Relaxed surfaces of GaSc3Cr4Co4O16 (P2)

Miller indices refer to the conventional cell with roughly a = 6.0 Å, b = 6.0 Å, c = 8.5 Å, beta = 90.1°. A slab's termination, or an adsorbate's site, needn't be the most stable one. Unless it was free, the lattice is the bulk crystal's, which may come from another functional.

A (110) slab (12 Co, 12 Cr, 3 Ga, 48 O and 9 Sc atoms), relaxed in r2SCAN with the first 30 atoms held:
84
Lattice="8.4621 0 0 -0.056 8.4559 0 0 0 27.6005" pbc="T T F"
Co 4.245 3.194 11.681
Co -0.023 7.455 11.689
O 7.496 2.19 12.598
O 0.999 4.237 12.602
Sc 1.122 2.141 12.714
Sc 7.357 4.277 12.688
O 3.283 6.528 12.741
O 5.182 8.395 12.665
Cr 3.248 0.05 12.781
O 5.287 4.418 12.84
Cr 5.262 6.411 12.764
O 7.254 6.364 12.813
O 1.241 0.05 12.883
O 3.195 2.027 12.859
Co 6.385 1.1 13.796
Co 2.118 5.36 13.805
O 3.142 0.172 14.771
O 1.233 2.059 14.823
Cr 3.228 2.157 14.837
O 3.29 4.152 14.848
Cr 5.275 4.291 14.826
O 7.282 4.33 14.791
O 5.299 6.291 14.755
Ga 1.146 0.064 14.899
O 5.218 2.291 14.863
Sc 7.381 6.427 14.9
O 7.592 0.065 15.005
O 1.027 6.525 15
Co 0.036 3.223 15.912
Co 4.23 7.483 15.92
Co 8.394 3.213 8.041
O 3.21 2.241 8.371
O 5.227 4.102 8.461
Sc 3.242 4.283 8.513
O 7.514 6.501 8.545
O 7.325 1.886 8.551
Sc 5.175 2.04 8.581
O 1.086 4.465 8.567
O 2.901 6.287 8.6
O 0.861 8.336 8.605
Cr 0.978 6.465 8.679
Cr 7.389 8.357 8.733
O 5.512 0.043 8.754
Co 2.13 1.079 9.464
Co 6.318 5.333 9.463
O 7.358 0.162 10.613
O 5.443 2.037 10.623
Cr 7.425 2.133 10.627
O 0.958 2.268 10.633
O 7.513 4.123 10.61
Cr 1.05 4.263 10.617
O 3.04 4.312 10.559
O 1.046 6.247 10.57
Sc 3.175 6.446 10.596
Ga 5.321 0.017 10.666
O 3.321 0.061 10.779
O 5.257 6.477 10.777
O 3.27 2.205 16.839
O 5.224 4.246 16.813
O 0.989 8.438 16.901
O 5.529 0.084 16.99
Cr 7.519 0.11 16.976
Sc 5.332 2.176 16.992
Sc 3.139 4.268 16.98
O 1.052 4.475 17.041
Cr 1.096 6.467 16.994
O 7.454 2.07 17.075
O 3.076 6.393 17.072
O 7.548 6.56 17.052
Co 6.254 5.211 18.1
Co 2.171 1.16 18.162
Ga 5.299 0.1 18.931
Cr 1.02 4.263 18.939
O 7.41 0.197 18.968
O 5.577 1.966 19.027
Cr 7.517 2.209 18.982
O 2.96 4.465 18.999
O 1.08 6.314 19.027
O 3.425 0.014 19.142
O 0.968 2.372 19.063
O 7.542 4.163 19.101
Sc 3.265 6.455 19.103
Co 7.698 6.8 19.212
O 5.44 6.651 19.27

A (110) slab (12 Co, 12 Cr, 3 Ga, 48 O and 9 Sc atoms), relaxed in r2SCAN with the first 28 atoms held:
84
Lattice="8.4621 0 0 -0.056 8.4559 0 0 0 26.6425" pbc="T T F"
O 3.142 0.172 11.697
O 1.233 2.059 11.749
O 7.282 4.33 11.717
O 5.299 6.291 11.681
Ga 1.146 0.064 11.825
Cr 3.228 2.157 11.763
O 5.218 2.291 11.789
O 3.29 4.152 11.774
Cr 5.275 4.291 11.752
Sc 7.381 6.427 11.826
O 7.592 0.065 11.931
O 1.027 6.525 11.926
Co 0.036 3.223 12.838
Co 4.23 7.483 12.846
O 3.286 2.218 13.754
Sc 3.147 4.305 13.844
O 5.251 4.265 13.759
O 0.972 8.423 13.822
Cr 7.5 0.078 13.938
Sc 5.375 2.169 13.871
Cr 1.052 6.44 13.921
O 7.535 6.556 13.898
O 5.494 0.078 14.04
O 7.447 2.055 14.016
O 1.077 4.446 13.997
O 3.044 6.392 13.97
Co 2.175 1.128 14.953
Co 6.37 5.388 14.962
O 7.313 0.218 7.62
O 0.898 2.352 7.62
O 7.626 4.067 7.591
O 3.001 4.291 7.628
O 1.089 6.201 7.596
Sc 3.173 6.408 7.632
O 5.488 2.044 7.656
Cr 7.428 2.139 7.721
Cr 1.089 4.292 7.73
Ga 5.382 0.1 7.811
O 5.214 6.607 7.753
O 3.378 8.448 7.766
Co 4.233 3.178 8.481
Co -0.037 7.439 8.467
Sc 7.321 4.342 9.549
Sc 1.164 2.082 9.582
O 7.504 2.219 9.6
O 1.006 4.232 9.609
Cr 3.249 0.04 9.697
Cr 5.266 6.422 9.678
O 7.271 6.413 9.742
O 3.286 6.518 9.669
O 1.23 0.015 9.797
O 3.234 2.041 9.788
O 5.26 4.407 9.756
O 5.175 8.395 9.761
Co 2.132 5.372 10.741
Co 6.403 1.119 10.763
O 7.401 0.203 15.94
O 1.071 6.313 15.913
Ga 5.415 0.095 16.006
O 5.494 2.087 15.99
Cr 7.483 2.189 15.992
O 1.009 2.321 16.025
O 7.535 4.187 16.03
Cr 1.056 4.318 15.97
O 3.062 4.351 15.951
O 3.404 0.08 16.123
Sc 3.136 6.427 16.053
O 5.269 6.56 16.133
Co 4.292 3.257 17.171
Co 0.016 7.497 17.19
Cr 3.258 0.164 18.031
Sc 1.254 2.131 18.041
O 0.973 4.219 18.038
Sc 7.337 4.423 18.045
Cr 5.366 6.422 18.038
O 5.173 8.392 18.047
O 1.352 0.141 18.144
O 7.632 2.348 18.087
O 3.233 2.049 18.234
O 5.354 4.522 18.172
O 7.257 6.408 18.218
O 3.407 6.661 18.206
Co 6.465 1.11 18.621
Co 2.11 5.484 18.604

A (001) slab (8 Co, 8 Cr, 2 Ga, 32 O and 6 Sc atoms), relaxed in r2SCAN with the first 27 atoms held:
56
Lattice="5.9686 0 0 0 5.9987 0 0 0 30.8779" pbc="T T F"
O 2.967 4.428 11.701
Sc 1.602 0.008 11.837
Cr 1.582 2.998 11.835
O 0.211 4.444 11.787
O 0.186 1.573 11.933
O 2.962 1.579 11.952
Co 4.552 4.497 12.886
O 1.578 2.881 13.819
O 1.576 0.202 13.929
O 4.551 0.202 13.928
Ga 0.079 1.556 13.929
Cr 3.064 1.552 13.929
O 4.55 2.881 14.039
Co 1.576 4.497 14.972
O 3.166 1.579 15.906
O 5.942 1.573 15.924
Sc 4.526 0.008 16.021
Cr 4.545 2.998 16.023
O 5.916 4.444 16.07
O 3.161 4.428 16.157
Co 1.595 1.498 17.081
O 4.519 3.06 18.017
O 4.543 5.85 18.117
Sc 0.119 4.419 18.157
Cr 3.103 4.452 18.157
O 1.663 5.85 18.196
O 1.688 3.06 18.296
O 3.113 1.591 7.56
O 5.698 4.394 7.638
Sc 4.422 5.985 7.643
O 5.804 1.571 7.713
Cr 4.44 2.933 7.782
O 3.155 4.382 7.797
Co 1.517 1.543 8.516
Sc 0.118 4.448 9.616
O 4.458 3.072 9.659
Cr 3.038 4.469 9.712
O 4.475 5.847 9.685
O 1.614 5.892 9.737
O 1.629 3.035 9.842
Co 4.539 1.478 10.801
Co 4.594 1.496 19.198
O 0.272 4.436 20.233
O 3.058 4.419 20.156
O 0.277 1.56 20.302
Cr 1.659 3.002 20.271
Sc 1.685 5.973 20.293
O 3.034 1.576 20.418
Co 4.64 4.509 21.5
Ga 0.027 1.559 22.222
Cr 3.205 1.558 22.323
O 1.617 2.811 22.318
O 4.613 0.253 22.377
O 1.581 0.358 22.476
O 4.626 2.825 22.494
Co 1.604 4.568 22.789

A (10-1) slab (12 Co, 12 Cr, 3 Ga, 48 O and 9 Sc atoms, net moment 2 μB), relaxed in r2SCAN with the first 34 atoms held:
84
Lattice="5.9987 0 0 0 10.396 0 0 0 29.4637" pbc="T T F"
Co 4.497 1.753 11.695
Co 1.498 6.918 11.704
Ga 1.556 3.472 12.305
Cr 4.452 8.67 12.305
Co 1.498 0.027 12.905
Co 4.497 5.191 12.915
O 0.202 4.343 13.522
O 4.428 7.077 13.515
O 3.06 9.38 13.537
O 5.85 9.476 13.499
O 1.573 1.911 13.552
O 2.881 4.255 13.587
O 4.444 1.807 13.658
O 1.579 6.876 13.665
Sc 4.419 0.01 14.732
Cr 2.998 2.643 14.745
Cr 1.552 5.208 14.732
Sc 0.008 7.761 14.704
Cr 2.998 7.773 14.719
Sc 0.008 2.656 14.76
O 1.579 3.541 15.799
O 4.444 8.61 15.806
O 3.06 1.037 15.927
O 4.428 3.34 15.949
O 0.202 6.073 15.942
O 2.881 6.162 15.877
O 1.573 8.506 15.912
O 5.85 0.941 15.965
Co 4.497 5.225 16.549
Co 1.498 10.39 16.558
Cr 4.452 1.747 17.159
Ga 1.556 6.945 17.159
Co 1.498 3.499 17.76
Co 4.497 8.664 17.769
Ga 1.601 0.088 7.237
Co 1.518 6.972 8.519
Co 4.507 1.706 8.578
O 0.158 0.931 8.72
O 5.988 6.105 8.718
O 1.598 8.793 8.711
O 2.933 0.811 8.799
O 4.396 3.447 8.826
O 2.91 5.922 8.816
O 1.603 3.392 8.907
O 4.44 8.756 8.899
Sc 0.037 4.319 9.774
Cr 3.007 4.302 9.845
Sc 4.439 6.94 9.8
Cr 1.541 1.768 9.908
Cr 3.007 9.549 9.903
Sc 5.99 9.554 9.913
O 1.571 0.065 10.946
O 4.466 5.152 10.936
O 2.884 2.691 11.046
O 0.202 2.608 11.096
O 1.594 5.023 11.073
O 5.851 7.866 11.128
O 3.062 7.962 11.072
O 4.415 10.268 11.108
O 0.202 7.796 18.344
O 4.422 0.166 18.355
O 3.059 2.473 18.365
O 5.845 2.574 18.351
O 1.567 5.365 18.441
O 2.876 7.71 18.426
O 4.447 5.286 18.547
O 1.544 10.357 18.517
Cr 2.978 0.859 19.577
Sc 4.417 3.419 19.559
Cr 2.966 6.137 19.592
Sc 0.028 6.178 19.602
Cr 1.529 8.689 19.592
Sc 0.008 0.838 19.674
O 1.602 1.743 20.633
O 4.425 1.71 20.573
O 1.574 7.008 20.581
O 0.06 9.392 20.628
O 2.937 9.596 20.559
O 3.024 4.534 20.878
O 4.408 6.861 20.874
Co 4.438 8.7 20.885
Co 1.452 3.484 20.99
O 5.823 4.448 20.971
Cr 4.403 5.216 21.944

A (010) slab (8 Co, 8 Cr, 2 Ga, 32 O and 6 Sc atoms), relaxed in r2SCAN with the first 28 atoms held:
56
Lattice="5.9686 0 0 -0.0794 8.4557 0 0 0 25.6009" pbc="T T F"
Co 4.472 1.043 10.449
O 0.132 2.142 10.396
O 2.887 2.228 10.379
Sc -0.04 4.228 10.371
Cr 2.945 4.228 10.404
O 3.002 6.228 10.379
O 5.757 6.314 10.396
Co 1.417 7.412 10.449
O 1.505 4.188 11.802
O 4.385 4.267 11.802
Sc 1.522 2.092 11.959
Sc 4.367 6.364 11.959
O 1.497 0 12.152
O 4.472 0 12.152
Co 4.453 3.152 13.449
Co 1.436 5.304 13.449
Ga 0 0 13.507
Cr 2.984 0 13.503
O 0.106 1.995 13.524
O 2.882 1.977 13.53
O 3.007 6.479 13.53
O 5.783 6.46 13.524
O 1.498 0.11 14.831
O 4.391 8.346 14.831
Cr 1.503 2.094 14.949
Cr 4.387 6.362 14.949
O 1.529 4.088 15.01
O 4.36 4.367 15.01
O 0.067 1.813 7.496
O 2.877 1.92 7.494
O 3.012 6.536 7.494
O 5.822 6.643 7.496
Cr 2.984 0 7.554
Ga 0 0 7.85
Co 4.465 2.8 7.84
Co 1.425 5.656 7.84
O 1.53 0.15 8.914
Cr 1.53 2.131 8.87
Cr 4.359 6.325 8.87
O 4.359 8.306 8.914
O 1.532 4.108 8.977
O 4.357 4.347 8.977
O 2.937 2.192 16.338
O 2.952 6.264 16.338
O 0.159 2.093 16.413
Cr 2.945 4.228 16.436
O 5.73 6.363 16.413
Co 4.523 0.991 16.466
Co 1.366 7.465 16.466
Sc -0.04 4.228 16.566
Sc 1.623 1.866 17.825
O 1.536 3.939 17.793
O 4.353 4.516 17.793
Sc 4.266 6.59 17.825
O 4.424 0.07 18.012
O 1.465 8.385 18.012

A (001) slab (16 Co, 16 Cr, 4 Ga, 64 O and 12 Sc atoms), relaxed in r2SCAN:
112
Lattice="5.9686 0 0 0 11.9974 0 0 0 32.0906" pbc="T T F"
O 4.485 3.11 7.434
Sc 0.087 4.431 7.591
O 1.647 5.739 7.657
O 4.486 5.795 7.655
O 1.644 3.121 7.795
Cr 3.098 4.427 7.752
Co 4.529 1.998 8.878
Co 4.562 7.123 8.912
Sc 1.606 6.064 9.634
Cr 1.566 3.006 9.726
O 2.967 4.432 9.668
O 0.22 4.466 9.667
O 0.235 10.449 9.683
O 2.897 10.463 9.687
O 0.172 1.576 9.818
O 2.94 1.55 9.829
O 0.205 7.621 9.838
O 2.971 7.646 9.829
Cr 1.574 9.11 9.839
Sc 1.561 11.936 9.759
Co 4.554 10.489 10.686
Co 4.584 4.486 10.782
O 1.565 2.862 11.73
O 1.586 8.877 11.735
O 1.564 0.191 11.795
O 4.555 0.199 11.815
Ga 0.076 1.55 11.835
Cr 3.059 1.541 11.813
O 1.584 6.203 11.798
O 4.558 6.199 11.807
Ga 0.092 7.534 11.836
Cr 3.075 7.545 11.815
O 4.545 2.87 11.933
O 4.565 8.87 11.927
Co 1.576 4.502 12.843
Co 1.577 10.503 12.876
O 3.162 1.562 13.79
O 5.94 1.559 13.824
O 3.168 7.569 13.789
O 5.947 7.558 13.821
Cr 4.541 2.987 13.914
Sc 4.522 5.994 13.911
Cr 4.551 8.988 13.904
Sc 4.526 11.99 13.895
O 3.158 4.419 14.044
O 5.913 4.436 13.953
O 3.161 10.414 14.046
O 5.922 10.433 13.965
Co 1.596 1.491 14.975
Co 1.602 7.485 14.976
O 4.518 3.052 15.906
O 4.519 9.05 15.904
Sc 0.124 4.411 16.038
Cr 3.102 4.443 16.045
O 4.543 5.841 16.003
Cr 3.105 10.442 16.046
O 4.541 11.839 16.003
O 1.666 5.841 16.088
Sc 0.115 10.41 16.052
O 1.664 11.84 16.088
O 1.688 3.051 16.186
O 1.689 9.051 16.184
Co 4.605 1.487 17.115
Co 4.611 7.49 17.116
O 3.046 4.416 18.045
O 3.049 10.417 18.047
O 0.284 4.434 18.126
O 0.294 10.435 18.137
Cr 1.656 2.989 18.186
Sc 1.681 5.991 18.195
Cr 1.666 8.985 18.176
Sc 1.685 11.993 18.179
O 0.26 1.559 18.27
O 3.039 1.57 18.302
O 0.267 7.558 18.266
O 3.045 7.56 18.3
Co 4.63 4.505 19.215
Co 4.631 10.501 19.248
O 1.642 2.871 20.163
O 1.662 8.868 20.158
O 1.649 0.201 20.284
O 4.623 0.204 20.292
Ga 0.147 1.535 20.254
Cr 3.132 1.547 20.275
O 1.652 6.198 20.276
O 4.643 6.19 20.296
Ga 0.162 7.548 20.256
Cr 3.148 7.54 20.278
O 4.621 2.878 20.356
O 4.641 8.86 20.361
Co 1.623 10.485 21.308
Co 1.653 4.49 21.405
O 0.033 1.622 22.253
O 3.236 1.648 22.262
Cr 4.633 3.112 22.252
Sc 4.646 5.938 22.332
O 3.267 7.549 22.261
O 0.066 7.575 22.273
O 0.003 4.45 22.408
O 3.31 4.465 22.403
Cr 4.641 9.004 22.365
O 3.24 10.431 22.423
O 0.018 10.465 22.424
Sc 4.601 0.065 22.457
Co 1.644 1.124 23.179
Co 1.678 7.997 23.212
O 4.563 9.119 24.296
Cr 3.109 10.425 24.338
O 4.56 11.737 24.434
O 1.721 11.794 24.436
Sc 0.151 10.43 24.5
O 1.722 9.109 24.657
